Relaxed crystal structures

Mg2V3O8 (P63mc), relaxed in HSE06:
{"group": "P6_3mc", "cell": {"a": 5.796, "c": 9.378}, "sites": [["Mg", "2b", "1/3", "2/3", 0], ["Mg", "2b", "1/3", "2/3", 0.402], ["V", "6c", 0.162, 0.838, 0.6782], ["O", "2a", 0, 0, 0.0685], ["O", "2b", "1/3", "2/3", 0.7892], ["O", "6c", 0.1637, 0.8363, 0.2733], ["O", "6c", 0.4817, 0.5183, 0.5593]]}

MgRu2O6 (P-31m), relaxed in HSE06:
{"group": "P-31m", "cell": {"a": 5.02, "c": 4.508}, "sites": [["Mg", "1a", 0, 0, 0], ["Ru", "2d", "1/3", "2/3", 0.5], ["O", "6k", 0.3529, 0, 0.2696]]}

MgRu2O6 (P42/mnm), relaxed in HSE06:
{"group": "P4_2/mnm", "cell": {"a": 4.593, "c": 8.972}, "sites": [["Mg", "2a", 0, 0, 0], ["Ru", "4e", 0, 0, 0.3294], ["O", "4f", 0.3182, 0.3182, 0], ["O", "8j", 0.2988, 0.2988, 0.3245]]}

MgTcO3 (R3c), relaxed in HSE06:
{"group": "R3c", "cell": {"a": 5.13, "c": 13.801}, "sites": [["Mg", "6a", 0, 0, 0.296], ["Tc", "6a", 0, 0, 0.0007], ["O", "18b", 0.0403, 0.3511, 0.0748]]}

MgOs2O6 (P42/mnm), relaxed in HSE06:
{"group": "P4_2/mnm", "cell": {"a": 4.604, "c": 9.111}, "sites": [["Mg", "2a", 0, 0, 0], ["Os", "4e", 0, 0, 0.3298], ["O", "4f", 0.318, 0.318, 0], ["O", "8j", 0.2988, 0.2988, 0.3247]]}

MgOs2O6 (Pnn2), relaxed in HSE06:
{"group": "Pnn2", "cell": {"a": 4.646, "b": 5.216, "c": 8.518}, "sites": [["Mg", "2b", 0, 0.5, 0.264], ["Os", "2a", 0, 0, 0.0752], ["Os", "2b", 0, 0.5, 0.8889], ["O", "4c", 0.1962, 0.3247, 0.0629], ["O", "4c", 0.2137, 0.822, 0.9079], ["O", "4c", 0.2419, 0.8547, 0.2367]]}

MgReO3 (P-1), relaxed in HSE06:
{"group": "P-1", "cell": {"a": 4.91, "b": 4.932, "c": 5.546, "alpha": 66.87, "beta": 65.19, "gamma": 63.51}, "sites": [["Mg", "2i", 0.1446, 0.1459, 0.0677], ["Re", "2i", 0.3607, 0.3583, 0.4797], ["O", "2i", 0.0624, 0.4457, 0.2656], ["O", "2i", 0.2613, 0.95, 0.7251], ["O", "2i", 0.4479, 0.7498, 0.2262]]}

CaMgRe2O6 (Pmc21), relaxed in HSE06:
{"group": "Pmc2_1", "cell": {"a": 7.64, "b": 5.308, "c": 5.448}, "sites": [["Mg", "2a", 0, 0.7564, 0.075], ["Ca", "2b", 0.5, 0.7666, 0.9795], ["Re", "4c", 0.2444, 0.7488, 0.5349], ["O", "2a", 0, 0.8742, 0.4629], ["O", "2b", 0.5, 0.6522, 0.5678], ["O", "4c", 0.1852, 0.428, 0.3542], ["O", "4c", 0.2979, 0.056, 0.7338]]}

MgOs2O6 (P321), relaxed in HSE06:
{"group": "P321", "cell": {"a": 8.569, "c": 4.346}, "sites": [["Mg", "1a", 0, 0, 0], ["Mg", "2d", "1/3", "2/3", 0.5048], ["Os", "3e", 0.3438, 0, 0], ["Os", "3f", 0.6775, 0, 0.5], ["O", "6g", 0.2325, 0.1112, 0.2402], ["O", "6g", 0.5592, 0.1011, 0.2508], ["O", "6g", 0.2208, 0.7867, 0.2609]]}

MgOs2O6 (R3), relaxed in HSE06:
{"group": "R3", "cell": {"a": 5.097, "c": 13.348}, "sites": [["Mg", "3a", 0, 0, 0.292], ["Os", "3a", 0, 0, 0.0016], ["Os", "3a", 0, 0, 0.501], ["O", "9b", 0.0711, 0.3426, 0.0785], ["O", "9b", 0.6683, 0.9619, 0.5828]]}
